Relaxed surfaces of Ag2ZnC2O6 (R-3)

Miller indices refer to the conventional cell with roughly a = 5.0 Å, c = 17.8 Å. A slab's termination, or an adsorbate's site, needn't be the most stable one. Unless it was free, the lattice is the bulk crystal's, which may come from another functional.

A (0001) slab (4 Ag, 4 C, 12 O and 2 Zn atoms), relaxed in r2SCAN:
22
Lattice="4.9543 0 0 -2.4771 4.2905 0 0 0 24.9416" pbc="T T F"
Ag 0 0 7.735
O 2.786 0.186 8.331
O 1.245 1.785 8.331
O 3.401 2.32 8.331
C 2.477 1.43 8.365
Zn 0 2.86 9.582
C 0 0 10.82
O -0.409 1.221 10.841
O 1.624 3.326 10.841
O -1.215 4.034 10.841
Ag 2.477 1.43 12.012
Ag 0 2.86 12.93
C 0 0 14.121
O 3.692 0.257 14.1
O 0.853 0.965 14.1
O 2.886 3.069 14.1
Zn 2.477 1.43 15.36
O -0.924 1.971 16.611
O 1.232 2.505 16.611
C 0 2.86 16.577
O -0.309 4.105 16.611
Ag 0 0 17.206

A (01-18) slab (12 Ag, 12 C, 36 O and 6 Zn atoms), relaxed in r2SCAN:
66
Lattice="4.9543 0 0 0 12.7991 0 0 0 25.8081" pbc="T T F"
O 0.77 5.73 7.371
O 3.591 5.122 7.508
C 4.853 4.875 7.687
Ag 2.397 3.212 7.754
O 0.218 3.687 8.127
O 4.559 9.622 8.242
Zn 2.355 6.479 8.31
C 4.904 8.45 8.617
O 1.219 8.171 8.719
Ag 2.393 10.146 8.905
O 4.026 7.567 8.954
O 3.293 1.581 9.078
Ag 0.063 11.744 9.155
O 1.172 0.942 9.309
C 2.43 0.719 9.463
Zn 4.916 2.584 9.898
O 2.828 12.378 9.946
O 2.009 5.591 10.134
C 2.421 4.429 10.535
O 3.684 4.207 10.628
Ag 4.823 6.282 10.85
O 1.571 3.534 10.891
O 0.832 10.578 11.141
Ag 2.462 7.958 11.215
O 3.664 9.957 11.393
C 4.921 9.719 11.532
O 4.518 1.698 11.763
Zn 2.478 11.579 11.912
O 0.344 8.573 11.998
C 4.951 0.602 12.283
O 1.262 0.395 12.399
Ag 2.484 2.385 12.842
O 4.11 12.546 12.754
Ag 4.947 4.08 12.966
O 3.322 6.717 13.054
O 1.216 6.069 13.409
C 2.48 5.862 13.525
O 2.133 10.691 13.81
Zn 4.953 7.684 13.896
O 2.913 4.767 14.045
C 2.51 9.544 14.276
O 3.767 9.306 14.415
Ag 0.015 11.305 14.593
O 1.645 8.685 14.667
O 0.907 2.93 14.917
Ag 2.609 0.182 14.958
O 3.748 2.257 15.18
C 0.056 2.036 15.274
O 0.468 0.873 15.674
Zn 2.516 3.88 15.91
O 4.603 6.885 15.862
C 0.047 5.745 16.345
O 1.305 5.522 16.499
O 4.139 4.883 16.731
Ag 2.414 7.52 16.653
Ag 0.085 9.118 16.903
O 3.406 11.696 16.854
O 1.258 11.092 17.089
C 2.527 10.813 17.191
Zn 0.122 12.784 17.498
O 2.873 9.642 17.566
O 2.259 2.777 17.681
C 2.579 1.589 18.121
Ag 0.08 3.253 18.054
O 3.84 1.342 18.3
O 1.707 0.734 18.437

A (01-15) slab (8 Ag, 8 C, 24 O and 4 Zn atoms), relaxed in r2SCAN:
44
Lattice="4.9543 0 0 2.4771 9.1677 0 0 0 23.845" pbc="T T F"
O 0.749 1.472 7.333
O 4.539 5.59 7.446
O 3.605 0.79 7.64
C 4.885 0.644 7.817
Ag 4.991 7.936 7.848
C 4.887 4.465 7.942
Ag 2.352 6.235 7.926
Zn 2.377 2.388 8.041
O 1.201 4.184 8.045
O 4.005 3.636 8.408
O 2.814 8.746 8.471
O 2.054 2.034 10.009
O 5.811 7.177 9.984
O 3.689 6.633 10.391
Ag 2.48 4.619 10.458
Ag 4.88 2.929 10.592
C 4.946 6.42 10.556
Zn 2.494 8.318 10.552
C 2.494 1.012 10.675
O 3.763 0.845 10.797
O 5.333 5.394 11.24
O 1.664 0.227 11.251
O 3.29 3.849 12.594
O 7.052 7.85 12.605
O 1.191 3.232 13.048
C 2.46 3.064 13.17
Ag 5.029 1.147 13.253
Zn 4.938 4.926 13.293
C 2.485 6.824 13.289
Ag 4.951 8.625 13.387
O 3.743 6.611 13.454
O 2.9 2.042 13.836
O 6.574 6.067 13.861
O 0.95 0.44 15.437
O 4.617 4.498 15.374
Zn 2.577 1.688 15.804
O 6.23 9.06 15.8
Ag 5.079 7.009 15.919
C 2.544 8.779 15.903
C 5.024 3.432 16.028
Ag 2.44 5.308 15.997
O 1.349 3.287 16.205
O 2.893 7.654 16.399
O 4.205 2.604 16.511

A (10-11) slab (6 Ag, 6 C, 18 O and 3 Zn atoms), relaxed in r2SCAN:
33
Lattice="4.9543 0 0 -2.4771 5.9124 0 0 0 28.4651" pbc="T T F"
O -0.109 5.217 8.218
C 2.552 0.43 8.737
O 3.746 0.99 8.725
Ag -0.715 3.184 8.716
O 1.598 1.107 9.313
Zn 0.052 0.231 10.193
Ag 2.344 2.763 10.789
O 1.05 4.84 10.801
O -0.505 1.705 11.442
O -1.118 4.974 11.35
C 0.128 5.07 11.678
C -0.038 1.923 12.62
O 1.234 1.953 12.811
O 0.448 5.329 12.899
Ag 2.54 4.256 13.303
O -0.856 2.168 13.586
Zn 2.477 1.038 14.233
O -1.621 5.82 14.879
Ag -0.063 3.732 15.162
O 2.029 2.659 15.567
O 3.72 0.123 15.654
C 0.038 0.153 15.845
C 2.349 2.918 16.787
O 0.505 0.371 17.023
O 3.595 3.014 17.115
O 1.427 3.148 17.665
Ag 0.133 5.225 17.676
Zn -0.052 1.845 18.272
O 3.356 0.969 19.152
O 1.209 1.085 19.74
C 2.403 1.646 19.728
Ag -1.762 4.804 19.749
O 2.586 2.771 20.247
